Relaxed crystal structures

Pr2GaAl2Ge (Pmm2), relaxed in r2SCAN:
{"group": "Pmm2", "cell": {"a": 4.341, "b": 4.321, "c": 7.454}, "sites": [["Pr", "1a", 0, 0, 0], ["Pr", "1b", 0, 0.5, 0.4845], ["Ga", "1c", 0.5, 0, 0.3292], ["Al", "1c", 0.5, 0, 0.6598], ["Al", "1d", 0.5, 0.5, 0.8253], ["Ge", "1d", 0.5, 0.5, 0.1569]]}

VAl3B8 (P6/mmm), relaxed in r2SCAN:
{"group": "P6/mmm", "cell": {"a": 2.972, "c": 12.983}, "sites": [["V", "1a", 0, 0, 0], ["Al", "1b", 0, 0, 0.5], ["Al", "2e", 0, 0, 0.2475], ["B", "4h", "1/3", "2/3", 0.1246], ["B", "4h", "1/3", "2/3", 0.3749]]}

NbAl3B8 (P6/mmm), relaxed in r2SCAN:
{"group": "P6/mmm", "cell": {"a": 2.995, "c": 13.342}, "sites": [["Nb", "1a", 0, 0, 0], ["Al", "1b", 0, 0, 0.5], ["Al", "2e", 0, 0, 0.254], ["B", "4h", "1/3", "2/3", 0.1347], ["B", "4h", "1/3", "2/3", 0.3781]]}

MgMoAl2B8 (P6/mmm), relaxed in r2SCAN:
{"group": "P6/mmm", "cell": {"a": 2.994, "c": 13.442}, "sites": [["Mo", "1a", 0, 0, 0], ["Mg", "1b", 0, 0, 0.5], ["Al", "2e", 0, 0, 0.2532], ["B", "4h", "1/3", "2/3", 0.1293], ["B", "4h", "1/3", "2/3", 0.3676]]}

TiVAl4B12 (P6mm), relaxed in r2SCAN:
{"group": "P6mm", "cell": {"a": 2.99, "c": 19.363}, "sites": [["Ti", "1a", 0, 0, 0.0811], ["V", "1a", 0, 0, 0.9234], ["Al", "1a", 0, 0, 0.2504], ["Al", "1a", 0, 0, 0.4196], ["Al", "1a", 0, 0, 0.5878], ["Al", "1a", 0, 0, 0.7575], ["B", "2b", "1/3", "2/3", -0.0004], ["B", "2b", "1/3", "2/3", 0.1689], ["B", "2b", "1/3", "2/3", 0.3359], ["B", "2b", "1/3", "2/3", 0.5036], ["B", "2b", "1/3", "2/3", 0.6714], ["B", "2b", "1/3", "2/3", 0.8387]]}

TiAlB4 (P6/mmm), relaxed in r2SCAN:
{"group": "P6/mmm", "cell": {"a": 3, "c": 13.051}, "sites": [["Ti", "2e", 0, 0, 0.1213], ["Al", "2e", 0, 0, 0.374], ["B", "2c", "1/3", "2/3", 0], ["B", "4h", "1/3", "2/3", 0.2518], ["B", "2d", "1/3", "2/3", 0.5]]}

ScVAl2B8 (P6mm), relaxed in r2SCAN:
{"group": "P6mm", "cell": {"a": 3.006, "c": 13.212}, "sites": [["Sc", "1a", 0, 0, 0.134], ["V", "1a", 0, 0, 0.8856], ["Al", "1a", 0, 0, 0.3905], ["Al", "1a", 0, 0, 0.6412], ["B", "2b", "1/3", "2/3", 0.0006], ["B", "2b", "1/3", "2/3", 0.2738], ["B", "2b", "1/3", "2/3", 0.5171], ["B", "2b", "1/3", "2/3", 0.7627]]}

FeBe4Al (F-43m), relaxed in PBEsol:
{"group": "F-43m", "cell": {"a": 5.955}, "sites": [["Al", "4a", 0, 0, 0], ["Fe", "4c", 0.25, 0.25, 0.25], ["Be", "16e", 0.6232, 0.6232, 0.6232]]}

RuBe4Al (F-43m), relaxed in PBEsol:
{"group": "F-43m", "cell": {"a": 6.091}, "sites": [["Al", "4a", 0, 0, 0], ["Ru", "4c", 0.25, 0.25, 0.25], ["Be", "16e", 0.6234, 0.6234, 0.6234]]}

Ti2VAl5B16 (P6/mmm), relaxed in r2SCAN:
{"group": "P6/mmm", "cell": {"a": 2.996, "c": 25.79}, "sites": [["V", "1a", 0, 0, 0], ["Ti", "2e", 0, 0, 0.1196], ["Al", "2e", 0, 0, 0.2462], ["Al", "2e", 0, 0, 0.3733], ["Al", "1b", 0, 0, 0.5], ["B", "4h", "1/3", "2/3", 0.0587], ["B", "4h", "1/3", "2/3", 0.1856], ["B", "4h", "1/3", "2/3", 0.311], ["B", "4h", "1/3", "2/3", 0.437]]}

TiVAl4B12 (P6/mmm), relaxed in r2SCAN:
{"group": "P6/mmm", "cell": {"a": 2.989, "c": 38.76}, "sites": [["Ti", "2e", 0, 0, 0.042], ["V", "2e", 0, 0, 0.1218], ["Al", "2e", 0, 0, 0.2048], ["Al", "2e", 0, 0, 0.2896], ["Al", "2e", 0, 0, 0.3737], ["Al", "2e", 0, 0, 0.4579], ["B", "2c", "1/3", "2/3", 0], ["B", "4h", "1/3", "2/3", 0.0834], ["B", "4h", "1/3", "2/3", 0.1641], ["B", "4h", "1/3", "2/3", 0.2479], ["B", "4h", "1/3", "2/3", 0.3318], ["B", "4h", "1/3", "2/3", 0.4159], ["B", "2d", "1/3", "2/3", 0.5]]}

TiVAl4B12 (P6/mmm), relaxed in r2SCAN:
{"group": "P6/mmm", "cell": {"a": 5.178, "c": 6.426}, "sites": [["Ti", "1a", 0, 0, 0], ["V", "1b", 0, 0, 0.5], ["Al", "2c", "1/3", "2/3", 0], ["Al", "2d", "1/3", "2/3", 0.5], ["B", "12n", 0.3334, 0, 0.2531]]}
